Relaxed surfaces of AgBi5S8 (C2/m)

Miller indices refer to the conventional cell with roughly a = 13.3 Å, b = 4.0 Å, c = 14.9 Å, beta = 117.5°. A slab's termination, or an adsorbate's site, needn't be the most stable one. Unless it was free, the lattice is the bulk crystal's, which may come from another functional.

A (20-3) slab (6 Ag, 30 Bi and 48 S atoms), relaxed in r2SCAN:
84
Lattice="8.0691 0 0 -2.0173 18.1733 0 0 0 29.1279" pbc="T T F"
Ag 0 1.884 7.556
S -0.001 9.672 7.975
S 4.036 9.673 7.968
S 2.045 0.563 8.207
S 6.024 0.567 8.204
Bi 0.003 12.277 8.677
Bi 4.031 12.316 8.688
Bi 2.014 16.662 8.703
Bi 6.059 16.777 8.724
S 2.016 6.389 8.925
S 6.052 6.395 8.925
S 4.034 3.155 9.56
S 0.01 15.025 9.552
S 4.026 15.02 9.557
S 0.004 3.224 9.696
Bi 2.037 8.972 9.69
Bi 6.031 8.974 9.691
S 2.018 11.96 10.313
S 6.051 11.978 10.308
Bi 2.064 1.536 10.639
Bi 6.009 1.532 10.634
Bi 4.034 5.574 10.581
Bi 0.001 5.714 10.617
S 2.02 17.671 11.029
S 6.052 17.682 11.075
S 0.003 8.535 11.742
S 4.033 8.534 11.734
Ag -0.041 15.67 11.988
Ag 4.065 15.669 11.991
S 2.019 5.073 12.71
S 6.05 5.071 12.709
S 2.016 13.995 13.125
S 6.053 13.992 13.13
S 4.033 1.754 13.648
S 0.001 1.752 13.664
Bi 0.002 11.985 13.661
Bi 4.031 11.975 13.671
Bi 2.02 7.902 13.78
Bi 6.049 7.904 13.781
S -0.001 16.615 14.363
S 4.036 16.615 14.361
Bi 0 4.432 14.564
Bi 4.035 4.432 14.564
S 2.016 10.423 14.766
S 6.053 10.423 14.765
Bi 2.02 0.961 15.347
Bi 6.05 0.963 15.348
S -0.001 7.113 15.464
S 4.036 7.11 15.48
Bi 2.021 15.063 15.457
Bi 6.05 15.053 15.467
S -0.001 13.046 15.998
S 4.036 13.043 16.002
S 2.019 3.794 16.419
S 6.051 3.791 16.418
Ag 1.987 11.369 17.137
Ag 6.093 11.368 17.14
S -0.003 0.33 17.386
S 4.036 0.331 17.394
S 0 9.356 18.053
S 4.032 9.367 18.099
Bi -0.001 3.151 18.511
Bi 4.035 3.291 18.547
Bi 2.06 7.332 18.494
Bi 6.005 7.329 18.489
S 0.001 15.06 18.82
S 4.034 15.078 18.815
S -0.004 5.641 19.431
Bi 0.021 18.064 19.437
Bi 4.015 18.066 19.438
S 4.035 5.709 19.568
S 2.026 12.018 19.571
S 6.042 12.013 19.576
S 2.017 2.47 20.203
S 6.053 2.476 20.203
Bi -0.007 10.261 20.404
Bi 4.038 10.376 20.424
Bi 2.02 14.722 20.439
Bi 6.049 14.761 20.451
S 2.045 8.298 20.924
S 6.024 8.301 20.921
S 2.016 17.365 21.159
S 6.053 17.366 21.153
Ag 0 6.981 21.572

A (20-3) slab (3 Ag, 15 Bi and 24 S atoms), relaxed in r2SCAN with the first 16 atoms held:
42
Lattice="4.0346 0 0 -2.0173 18.1733 0 0 0 28.5656" pbc="T T F"
S 0 8.443 11.557
Ag 0 15.809 12.119
S 2.017 5.002 12.682
S 2.017 14.05 13.173
Bi 0 12.065 13.536
Bi 2.017 7.913 13.707
S 0 1.704 13.761
S 0 16.621 14.531
Bi 0 4.432 14.564
S 2.017 10.417 14.597
Bi 2.017 0.952 15.421
S 0 7.161 15.367
Bi 2.017 14.973 15.592
S 0 12.988 15.955
S 2.017 3.863 16.446
Ag 2.017 11.229 17.009
Ag 0 1.803 7.676
S 0 9.63 7.813
S 2.017 0.482 8.318
Bi 0 12.155 8.625
Bi 2.017 16.529 8.831
S 2.017 6.285 8.886
Bi 2.017 8.876 9.559
S 0 14.951 9.7
S 0 3.1 9.829
S 2.017 11.852 10.252
Bi 0 5.666 10.648
Bi 2.017 1.47 10.862
S 2.017 17.61 11.126
S 0 0.428 17.409
S 0 9.381 17.959
Bi 2.017 7.285 18.535
Bi 0 3.301 18.617
S 0 15.193 18.662
S 2.017 12.076 19.396
Bi 0 18.105 19.538
S 0 5.761 19.615
Bi 2.017 14.612 20.236
S 2.017 2.565 20.265
Bi 0 10.245 20.333
S 2.017 8.407 20.854
S 2.017 17.367 21.156

A (001) slab (1 Ag, 5 Bi and 8 S atoms), relaxed in r2SCAN with the first 5 atoms held:
14
Lattice="4.0346 0 0 2.0173 6.6996 0 0 0 25.873" pbc="T T F"
Bi 2.017 0.731 11.236
S 4.035 2.632 11.713
S 2.017 5.42 13.562
Bi 4.035 3.695 14.149
S 2.017 1.763 15.231
S 4.035 4.97 7.178
Bi 2.017 6.616 7.748
S 2.017 1.869 8.971
Ag 4.035 3.616 9.288
S 2.017 5.746 10.173
Bi 2.017 6.494 16.068
S 4.035 4.932 17.031
Bi 2.017 2.747 17.731
S 4.035 1.259 18.589

A (10-2) slab (3 Ag, 15 Bi and 24 S atoms), relaxed in r2SCAN with the first 18 atoms held:
42
Lattice="4.0346 0 0 0 23.2729 0 0 0 27.6346" pbc="T T F"
Bi 2.017 14.435 11.646
S 0 16.453 11.708
S 0 12.602 12.337
S 2.017 9.256 12.406
S 0 5.805 12.769
S 2.017 2.204 13.145
S 0 22.026 13.508
S 2.017 18.68 13.577
S 2.017 14.829 14.205
Bi 0 16.847 14.268
Bi 2.017 4.835 14.759
Bi 0 1.252 14.866
Ag 0 12.888 14.866
Bi 2.017 20.942 14.973
Bi 0 8.93 15.464
S 2.017 10.947 15.526
S 0 3.751 16.224
S 2.017 7.096 16.155
Ag 0 23.25 7.428
S 2.017 21.844 7.773
Bi 0 19.48 7.987
S 2.017 17.84 8.537
S 0 7.826 9.439
S 2.017 4.226 9.677
S 0 0.96 9.78
S 0 20.319 10.404
Bi 2.017 22.359 10.352
Bi 2.017 6.639 10.924
Bi 0 10.059 10.917
Ag 2.017 18.324 11.045
Bi 0 3.243 11.214
S 2.017 0.194 16.575
S 0 20.157 17.082
S 0 13.216 17.409
S 2.017 16.428 17.405
S 0 9.341 18.034
Bi 2.017 11.209 18.034
Bi 0 22.353 18.445
Bi 0 15.421 18.754
Bi 2.017 18.985 19.104
S 2.017 21.502 20.08
S 0 17.995 20.508

A (10-1) slab (4 Ag, 20 Bi and 32 S atoms), relaxed in r2SCAN:
56
Lattice="8.0691 0 0 0 14.4456 0 0 0 26.762" pbc="T T F"
S 6.072 9.173 7.337
S 2.053 8.947 7.387
Bi 6.033 11.732 7.539
Ag 0 4.217 7.645
S 2.029 3.172 8.713
S 6.024 3.189 8.725
S 4.03 6.135 9.028
S 8.027 6.262 9.128
Bi 3.924 8.779 9.14
Bi 0.156 8.927 9.105
S 4.171 12.003 9.236
S 7.936 12.021 9.203
Bi 8.059 1.546 9.912
Bi 4.016 1.417 9.959
Bi 2.046 4.972 10.608
Bi 5.975 5.033 10.575
S 2.039 9.074 11.335
S 2.018 0.324 11.444
S 6.031 0.345 11.442
Bi 6.056 12.073 11.351
S 6.072 9.071 11.477
Bi 2.029 12.043 11.501
S 4.009 3.261 11.721
S 0.002 3.286 11.757
S 0.085 11.974 13.253
S 3.977 11.972 13.261
Ag 1.901 1.913 13.381
Ag 6.144 1.913 13.381
Bi 4.099 9.135 13.381
Bi 8.037 9.135 13.381
S 0.085 6.297 13.509
S 3.977 6.299 13.501
S 0.002 0.539 15.005
S 4.009 0.565 15.041
S 2.018 3.501 15.318
S 6.031 3.48 15.32
Bi 2.029 6.228 15.261
S 6.072 9.2 15.285
Bi 6.056 6.198 15.411
S 2.039 9.197 15.427
Bi 5.975 13.238 16.187
Bi 2.046 13.299 16.154
Bi 8.059 2.28 16.85
Bi 4.016 2.408 16.803
S 4.171 6.268 17.526
S 7.936 6.249 17.559
Bi 3.924 9.492 17.621
S 8.027 12.009 17.634
Bi 0.156 9.344 17.657
S 4.03 12.136 17.734
S 6.024 0.636 18.037
S 2.029 0.654 18.049
Ag 0 14.054 19.117
Bi 6.033 6.538 19.223
S 6.072 9.097 19.425
S 2.053 9.323 19.375
